Relaxed crystal structures

Mo3Ga2C (P4132), relaxed in r2SCAN:
{"group": "P4_132", "cell": {"a": 6.843}, "sites": [["Mo", "12d", 0.125, 0.2026, 0.4526], ["Ga", "8c", 0.0667, 0.0667, 0.0667], ["C", "4a", 0.375, 0.375, 0.375]]}

Mo3Pt2N (P4132), relaxed in r2SCAN:
{"group": "P4_132", "cell": {"a": 6.852}, "sites": [["Mo", "12d", 0.125, 0.2002, 0.4502], ["Pt", "8c", 0.0567, 0.0567, 0.0567], ["N", "4a", 0.375, 0.375, 0.375]]}

Mo2Zn3Ga (P4132), relaxed in r2SCAN:
{"group": "P4_132", "cell": {"a": 6.926}, "sites": [["Zn", "12d", 0.125, 0.1198, 0.3698], ["Mo", "8c", -0.0032, -0.0032, -0.0032], ["Ga", "4a", 0.375, 0.375, 0.375]]}

LiMo2Ga3 (P4132), relaxed in r2SCAN:
{"group": "P4_132", "cell": {"a": 6.908}, "sites": [["Ga", "12d", 0.125, 0.145, 0.395], ["Mo", "8c", 0.0095, 0.0095, 0.0095], ["Li", "4a", 0.375, 0.375, 0.375]]}

Mo3Ga2N (P4132), relaxed in r2SCAN:
{"group": "P4_132", "cell": {"a": 6.811}, "sites": [["Mo", "12d", 0.125, 0.2023, 0.4523], ["Ga", "8c", 0.0667, 0.0667, 0.0667], ["N", "4a", 0.375, 0.375, 0.375]]}

Mo2Zn3Ge (P4132), relaxed in r2SCAN:
{"group": "P4_132", "cell": {"a": 6.947}, "sites": [["Zn", "12d", 0.125, 0.1134, 0.3634], ["Mo", "8c", -0.0086, -0.0086, -0.0086], ["Ge", "4a", 0.375, 0.375, 0.375]]}

Mo2CuZn2Ge (C2/m), relaxed in r2SCAN:
{"group": "C2/m", "cell": {"a": 8.216, "b": 4.854, "c": 4.862, "beta": 122.77}, "sites": [["Mo", "4i", 0.3752, 0, 0.6137], ["Cu", "2a", 0, 0, 0], ["Zn", "4e", 0.25, 0.25, 0], ["Ge", "2c", 0, 0, 0.5]]}

Mo2CuZn2Ga (C2/m), relaxed in r2SCAN:
{"group": "C2/m", "cell": {"a": 8.27, "b": 4.878, "c": 4.837, "beta": 123.61}, "sites": [["Mo", "4i", 0.3771, 0, 0.6167], ["Cu", "2a", 0, 0, 0], ["Zn", "4e", 0.25, 0.25, 0], ["Ga", "2c", 0, 0, 0.5]]}

Mo2CoGa3 (P4132), relaxed in r2SCAN:
{"group": "P4_132", "cell": {"a": 6.883}, "sites": [["Ga", "12d", 0.125, 0.1417, 0.3917], ["Mo", "8c", 0.006, 0.006, 0.006], ["Co", "4a", 0.375, 0.375, 0.375]]}

Mo2CoGa3 (P4132), relaxed in LDA:
{"group": "P4_132", "cell": {"a": 6.801}, "sites": [["Ga", "12d", 0.125, 0.142, 0.392], ["Mo", "8c", 0.0061, 0.0061, 0.0061], ["Co", "4a", 0.375, 0.375, 0.375]]}
